Relaxed structures from a DFT study of an O vacancy near the interface of amorphous HfO2 on amorphous InGaZn4O7

They can include metastable forms and reference structures, such as a clean host or a free molecule. Learned potentials proposed many of the starting structures, and made any amorphous part.

A reaction's end (Ga11HHf40In11O156Zn44, charge +1), relaxed in HSE06:
263
Lattice="11 0 0 0 11 0 0 0 26.5684" pbc="T T T"
O 4.384 8.581 0.144
O 10.955 7.072 0.527
O 2.942 6.452 0.658
In 1.49 2.459 0.852
O 6.773 8.928 0.921
O 9.728 9.451 0.891
Zn 7.324 7.056 1.068
Zn 0.177 10.741 1.056
O 6.158 5.508 1.321
Zn 5.905 1.74 1.411
Zn 2.85 8.336 1.439
O 1.29 4.422 1.46
O 5.147 10.931 1.533
O 1.845 9.917 1.6
In 7.995 10.467 1.553
O 10.875 1.541 2.025
Zn 4.419 6.017 1.971
Zn 3.32 0.024 2.211
Zn 10.188 7.866 2.151
O 7.823 1.374 2.299
O 2.62 1.829 2.501
Zn 5.526 9.116 2.488
O 5.42 3.162 2.603
Ga 9.306 2.311 2.749
O 8.893 4.07 2.674
Zn 6.912 4.326 2.694
O 8.448 7.171 2.748
O 4.217 7.788 2.901
Zn 1.507 5.144 3.185
O 3.471 5.381 3.603
O 0.134 6.487 3.633
O 7.062 9.91 3.58
Zn 0.974 1.828 3.727
In 3.755 3.172 3.738
O 10.21 9.146 3.982
In 9.063 5.64 4.097
O 3.987 10.595 4.082
Zn 8.171 8.519 4.278
Zn 5.812 0.189 4.413
O 9.961 1.851 4.497
O 1.745 3.491 4.451
O 7.106 4.856 4.618
Ga 3.611 7.011 4.621
O 2.18 8.355 4.641
Ga 0.396 7.926 4.761
Zn 10.145 10.912 4.768
O 5.049 2.051 5.061
O 1.257 0.287 5.223
Ga 2.741 10.023 5.221
Zn 6.379 3.357 5.504
O 8.284 7.17 5.651
O 5.053 7.38 5.712
O 10.055 4.935 5.834
Zn 1.062 4.701 5.874
Zn 9.569 3.045 6.075
Zn 6.523 6.133 6.06
O 2.425 6.076 6.187
O 6.127 10.823 6.399
O 9.281 10.691 6.476
O 0.112 7.816 6.574
Ga 1.262 1.436 6.681
Zn 4.763 1.289 6.794
O 7.788 2.442 6.779
Zn 5.371 8.946 6.82
O 0.477 3.031 6.929
O 5.366 4.514 6.899
O 3.312 9.479 6.938
Ga 7.753 0.538 7.033
In 9.444 6.513 7.305
O 2.907 1.124 7.398
Zn 3.731 5.358 7.47
Zn 2.015 7.705 7.474
Zn 10.305 9.406 7.457
H 0.237 0.666 7.824
O 7.631 5.542 7.997
In 6.585 3.697 8.44
O 6.272 8.343 8.445
O 5.256 2.035 8.531
Ga 2.707 10.494 8.48
O 1.152 9.415 8.584
Zn 0.674 3.946 8.719
O 10.675 5.584 8.719
O 7.642 0.284 8.825
O 3.393 6.969 8.772
O 9.352 8.34 8.801
O 2.631 4.192 8.903
Zn 3.375 2.425 9.231
Ga 0.322 1.011 9.481
In 6.781 6.519 9.622
Zn 5.728 0.546 9.674
Zn 4.588 8.311 9.689
O 4.162 10.239 9.658
O 2.103 0.84 9.822
O 10.741 2.664 9.832
In 7.694 9.374 9.854
O 5.346 4.993 10.036
In 10.902 9.019 10.32
O 10.111 10.967 10.3
O 7.369 3.196 10.421
In 3.284 5.601 10.421
Ga 10.308 5.998 10.442
Zn 8.227 1.41 10.469
O 8.474 6.172 10.883
O 0.597 7.202 10.948
O 6.254 8.07 10.948
O 4.089 2.162 11.066
O 6.912 0.041 11.152
Zn 5.569 3.444 11.376
O 9.012 8.948 11.511
In 3.342 0.05 11.574
Zn 8.468 4.336 11.636
O 3.762 7.353 11.579
O 10.489 4.642 11.705
Zn 10.77 2.707 11.791
O 1.557 9.914 11.891
O 2.431 4.753 12.149
Zn 2.048 8.059 12.117
Zn 9.456 10.708 12.244
O 9.101 1.661 12.3
Zn 2.761 2.75 12.416
Zn 8.299 7.452 12.539
Ga 5.19 8.037 12.602
O 4.741 9.832 12.628
O 1.037 1.907 12.965
Zn 6.403 10.844 12.997
Zn 0.591 5.5 13.097
O 5.16 4.042 13.206
O 6.545 7.041 13.418
O 3.715 0.999 13.468
O 8.212 4.141 13.549
O 1.446 7.181 13.71
Zn 1.05 10.913 13.71
O 6.567 1.662 13.835
Zn 3.505 5.018 13.805
Ga 8.292 2.32 13.889
O 9.567 6.701 13.873
O 10.216 10.017 13.878
Zn 6.522 5.116 13.971
Zn 10.761 8.159 14.319
O 7.19 9.595 14.286
O 2.94 3.2 14.436
O 10.94 4.311 14.63
O 4.511 8.159 14.627
Zn 4.076 10.296 14.608
Hf 4.816 2.249 14.711
O 2.2 9.748 14.88
Hf 1.11 2.71 15.008
O 9.336 1.558 15.19
Hf 9.287 5.296 15.35
Hf 2.579 7.736 15.404
Hf 8.759 10.334 15.389
O 3.053 5.773 15.514
Hf 6.526 7.856 15.523
O 0.983 0.864 15.588
O 7.277 5.912 15.616
O 4.775 0.69 16.016
O 5.067 3.788 16.058
O 0.646 7.929 16.122
O 8.481 8.356 16.117
O 8.198 3.779 16.218
O 7.554 0.471 16.551
O 10.273 9.993 16.618
O 1.8 3.322 16.821
Hf 1.325 10.286 16.87
O 5.39 6.582 17.005
O 5.853 9.116 16.971
O 9.824 6.032 17.138
Hf 8.739 2.091 17.224
Hf 3.358 4.634 17.197
O 2.916 8.769 17.165
Hf 6.592 4.716 17.374
Hf 10.121 8.034 17.472
Hf 5.856 0.072 17.671
O 1.94 0.713 18.073
O 10.237 3.509 18.059
Hf 4.483 7.923 18.181
O 10.144 1.028 18.297
O 7.235 2.852 18.317
O 2.995 6.246 18.372
Hf 0.891 2.304 18.525
O 4.888 4.263 18.518
O 0.363 9.376 18.627
O 7.673 5.798 18.738
O 8.766 8.65 18.921
O 7.48 0.266 19.015
O 4.741 9.873 18.959
O 5.089 1.478 19.211
O 2.322 3.808 19.198
Hf 9.541 5.093 19.198
O 0.3 6.848 19.336
Hf 9.347 10.598 19.569
O 5.628 7.422 19.837
Hf 4.182 3.216 20.103
Hf 1.831 5.668 20.117
Hf 7.192 1.966 20.314
Hf 7.658 7.683 20.301
O 8.639 3.61 20.374
Hf 1.059 8.756 20.378
O 0.618 1.989 20.521
O 2.388 10.299 20.559
Hf 4.347 10.953 20.554
O 10.931 4.659 20.732
O 2.721 7.552 20.689
O 8.966 1.102 20.847
O 8.968 6.383 20.932
O 10.861 10.32 21.044
O 5.891 3.39 21.115
O 3.321 1.649 21.172
O 3.559 4.964 21.203
O 8.341 9.495 21.283
O 6.145 0.499 21.432
Hf 9.993 2.714 21.576
Hf 4.686 7.361 21.678
Hf 1.571 0.699 21.833
O 4.698 9.424 21.892
O 10.946 7.956 22.058
O 6.699 7.97 22.165
O 1.39 5.898 22.323
Hf 10.207 5.871 22.47
O 5.745 5.863 22.647
O 7.847 2.508 22.674
Hf 6.571 10.023 22.723
Hf 9.873 9.833 22.841
O 10.835 1.13 22.944
O 1.726 3.224 22.975
Hf 6.536 4.043 22.975
O 1.611 9.698 22.986
O 10.289 3.916 23.197
Hf 2.947 4.648 23.15
O 8.266 5.458 23.437
O 3.564 7.237 23.367
Hf 1.54 7.683 23.438
O 4.615 3.456 23.637
O 8.271 10.85 23.563
O 2.369 0.961 23.768
O 8.834 8.232 23.774
Hf 7.099 7.051 24.089
O 5.718 0.562 24.233
Hf 0.527 2.442 24.493
O 10.965 6.696 24.46
O 6.042 8.862 24.508
Hf 7.749 1.476 24.649
O 10.773 9.643 24.732
Hf 4.054 1.85 24.85
Zn 9.125 4.108 24.89
O 2.464 5.64 24.871
O 7.169 3.543 24.967
Hf 1.832 10.405 24.968
O 9.533 2.064 25.108
O 5.593 6.096 25.261
O 2.151 8.393 25.258
Hf 3.898 7.132 25.473
O 2.385 2.867 25.595
Hf 9.857 8.058 25.62
O 10.973 4.078 25.727
O 3.652 10.988 25.754
O 8.194 6.97 25.896
O 0.822 0.836 26.054
Hf 5.542 10.148 26.065
O 7.262 0.357 26.319
Zn 5.888 4.367 26.255
O 5.096 2.566 26.378
Hf 1.091 5.592 26.395

A reaction's end (Ga11HHf40In11O156Zn44, charge +1), relaxed in HSE06:
263
Lattice="11 0 0 0 11 0 0 0 26.5684" pbc="T T T"
O 4.383 8.584 0.141
O 10.955 7.059 0.508
O 2.943 6.454 0.655
In 1.486 2.447 0.878
O 6.772 8.932 0.919
O 9.734 9.437 0.914
Zn 7.314 7.059 1.056
Zn 0.177 10.737 1.075
O 6.159 5.509 1.318
Zn 5.902 1.74 1.41
Zn 2.847 8.337 1.435
O 1.288 4.421 1.45
In 7.999 10.467 1.55
O 5.138 10.933 1.541
O 1.841 9.912 1.616
Zn 4.423 6.031 1.968
O 10.887 1.527 2.077
Zn 10.185 7.825 2.133
Zn 3.311 0.021 2.234
O 7.826 1.374 2.295
O 2.622 1.827 2.523
Zn 5.524 9.122 2.481
O 5.423 3.165 2.601
O 8.897 4.064 2.692
Zn 6.915 4.329 2.693
O 8.439 7.167 2.742
Ga 9.307 2.303 2.767
O 4.214 7.803 2.898
Zn 1.5 5.171 3.168
O 3.476 5.404 3.596
O 0.125 6.53 3.599
O 7.055 9.92 3.581
In 3.751 3.198 3.728
Zn 0.999 1.844 3.799
In 9.056 5.646 4.102
O 10.167 9.16 4.053
O 3.963 10.614 4.108
Zn 8.137 8.502 4.258
Zn 5.791 0.207 4.386
O 1.732 3.55 4.398
O 9.925 1.829 4.527
O 7.096 4.877 4.615
Ga 3.611 7.029 4.62
O 2.175 8.374 4.649
Zn 10.222 10.925 4.711
Ga 0.396 7.935 4.764
O 5.049 2.068 5.052
O 1.229 0.297 5.277
Ga 2.718 10.047 5.253
Zn 6.366 3.383 5.503
O 8.279 7.183 5.655
O 5.058 7.397 5.703
O 10.065 4.962 5.824
Zn 1.093 4.684 5.886
Zn 9.601 3.079 6.081
Zn 6.519 6.147 6.071
O 2.44 6.083 6.186
O 6.105 10.826 6.375
O 0.128 7.799 6.575
O 9.346 10.823 6.622
Zn 4.692 1.317 6.77
O 7.792 2.475 6.769
Zn 5.346 8.941 6.841
Ga 1.104 1.293 6.918
O 0.496 3.034 6.893
O 5.359 4.516 6.896
O 3.305 9.476 6.958
H 9.914 0.465 7.103
Ga 7.597 0.635 7.075
In 9.439 6.513 7.31
O 2.895 1.117 7.433
Zn 3.717 5.33 7.478
Zn 2.064 7.686 7.485
Zn 10.462 9.331 7.576
O 7.618 5.552 7.993
O 5.277 2.02 8.507
In 6.552 3.721 8.466
O 6.281 8.36 8.451
Ga 2.71 10.498 8.518
O 1.209 9.328 8.649
Zn 0.647 3.91 8.705
O 10.675 5.573 8.711
O 7.645 0.3 8.832
O 3.431 6.947 8.78
O 9.352 8.331 8.807
O 2.622 4.173 8.906
Zn 3.337 2.381 9.219
Ga 0.267 0.972 9.266
In 6.798 6.531 9.632
Zn 5.706 0.591 9.748
Zn 4.602 8.311 9.703
O 4.171 10.236 9.683
O 10.691 2.618 9.795
O 2.055 0.808 9.866
In 7.716 9.388 9.857
O 5.367 4.989 10.037
O 10.112 10.963 10.267
Zn 8.281 1.423 10.45
O 7.375 3.189 10.423
In 3.296 5.575 10.418
Ga 10.321 5.985 10.437
In 10.946 9.044 10.421
O 8.487 6.159 10.887
O 4.115 2.143 11.038
O 0.601 7.182 10.97
O 6.274 8.077 10.956
O 6.945 0.048 11.16
Zn 5.583 3.435 11.384
O 9.022 8.946 11.523
In 3.301 0.034 11.577
Zn 8.5 4.311 11.633
O 3.786 7.329 11.582
Zn 10.818 2.648 11.727
O 10.511 4.606 11.684
O 1.54 9.858 11.918
O 2.446 4.732 12.145
Zn 2.074 8.007 12.132
Zn 9.433 10.719 12.24
O 9.117 1.664 12.301
Zn 2.783 2.732 12.41
Zn 8.306 7.439 12.535
Ga 5.2 8.037 12.607
O 4.734 9.829 12.624
O 1.052 1.891 12.966
Zn 6.397 10.844 12.994
Zn 0.578 5.481 13.088
O 5.165 4.034 13.208
O 6.552 7.037 13.421
O 3.723 1.002 13.453
O 8.22 4.139 13.549
O 1.446 7.154 13.723
Zn 1.032 10.906 13.722
O 6.574 1.661 13.835
Zn 3.504 5.012 13.805
Ga 8.302 2.318 13.884
O 9.575 6.691 13.87
O 10.205 10.012 13.874
Zn 6.53 5.111 13.965
Zn 10.763 8.153 14.315
O 7.178 9.594 14.289
O 2.946 3.194 14.439
O 10.942 4.302 14.635
O 4.509 8.152 14.626
Zn 4.074 10.292 14.602
Hf 4.822 2.246 14.709
O 2.2 9.744 14.879
Hf 1.113 2.703 15
O 9.334 1.551 15.192
Hf 9.288 5.29 15.349
Hf 2.579 7.729 15.407
Hf 8.752 10.33 15.387
O 3.061 5.768 15.516
Hf 6.524 7.85 15.523
O 0.98 0.86 15.591
O 7.278 5.906 15.615
O 4.773 0.683 16.01
O 5.071 3.78 16.061
O 0.645 7.932 16.121
O 8.478 8.35 16.114
O 8.199 3.775 16.22
O 7.55 0.468 16.553
O 10.267 9.991 16.616
O 1.8 3.314 16.82
Hf 1.321 10.281 16.87
O 5.392 6.579 17.005
O 5.851 9.112 16.972
O 9.824 6.029 17.138
Hf 8.738 2.086 17.222
Hf 3.358 4.625 17.195
O 2.913 8.763 17.168
Hf 6.592 4.713 17.372
Hf 10.116 8.032 17.468
Hf 5.852 0.068 17.669
O 1.937 0.706 18.074
O 10.236 3.505 18.06
Hf 4.483 7.919 18.181
O 10.142 1.024 18.297
O 7.234 2.848 18.317
O 2.994 6.239 18.369
Hf 0.89 2.299 18.522
O 4.888 4.259 18.518
O 0.356 9.376 18.625
O 7.673 5.796 18.738
O 8.762 8.648 18.918
O 7.476 0.261 19.016
O 4.738 9.869 18.959
O 5.083 1.475 19.209
O 2.321 3.802 19.197
Hf 9.54 5.089 19.195
O 0.3 6.848 19.334
Hf 9.343 10.595 19.567
O 5.628 7.419 19.836
Hf 4.18 3.212 20.1
Hf 1.831 5.666 20.111
Hf 7.19 1.963 20.312
Hf 7.657 7.68 20.299
O 8.636 3.608 20.375
Hf 1.056 8.754 20.372
O 0.618 1.987 20.521
O 2.385 10.296 20.562
Hf 4.343 10.95 20.553
O 10.931 4.657 20.728
O 2.72 7.551 20.685
O 8.963 1.099 20.847
O 8.968 6.381 20.93
O 10.859 10.319 21.042
O 5.888 3.386 21.114
O 3.319 1.647 21.177
O 3.56 4.964 21.197
O 8.339 9.493 21.282
O 6.141 0.497 21.432
Hf 9.992 2.711 21.573
Hf 4.684 7.359 21.674
Hf 1.567 0.697 21.835
O 4.694 9.421 21.891
O 10.947 7.957 22.052
O 6.696 7.968 22.163
O 1.391 5.898 22.317
Hf 10.208 5.868 22.465
O 5.739 5.86 22.648
O 7.841 2.504 22.675
Hf 6.566 10.021 22.722
Hf 9.869 9.833 22.837
O 10.831 1.13 22.943
O 1.726 3.227 22.987
Hf 6.532 4.04 22.974
O 1.604 9.703 22.991
Hf 2.949 4.65 23.144
O 10.286 3.914 23.191
O 8.261 5.455 23.435
O 3.563 7.24 23.365
Hf 1.54 7.685 23.43
O 4.611 3.454 23.64
O 8.265 10.847 23.563
O 2.352 0.965 23.779
O 8.835 8.227 23.767
Hf 7.096 7.049 24.084
O 5.711 0.56 24.236
O 10.965 6.696 24.447
Hf 0.523 2.439 24.499
O 6.039 8.862 24.508
Hf 7.745 1.475 24.647
O 10.762 9.649 24.736
Hf 4.042 1.853 24.856
Zn 9.119 4.106 24.883
O 2.471 5.636 24.867
O 7.165 3.541 24.967
Hf 1.821 10.404 24.976
O 9.528 2.06 25.109
O 5.592 6.098 25.262
O 2.145 8.392 25.256
Hf 3.897 7.135 25.469
O 2.374 2.862 25.614
Hf 9.859 8.052 25.609
O 10.962 4.079 25.719
O 3.645 10.988 25.756
O 8.192 6.972 25.892
O 0.813 0.833 26.073
Hf 5.537 10.152 26.063
O 7.257 0.358 26.321
Zn 5.883 4.366 26.254
O 5.09 2.566 26.38
Hf 1.095 5.579 26.384
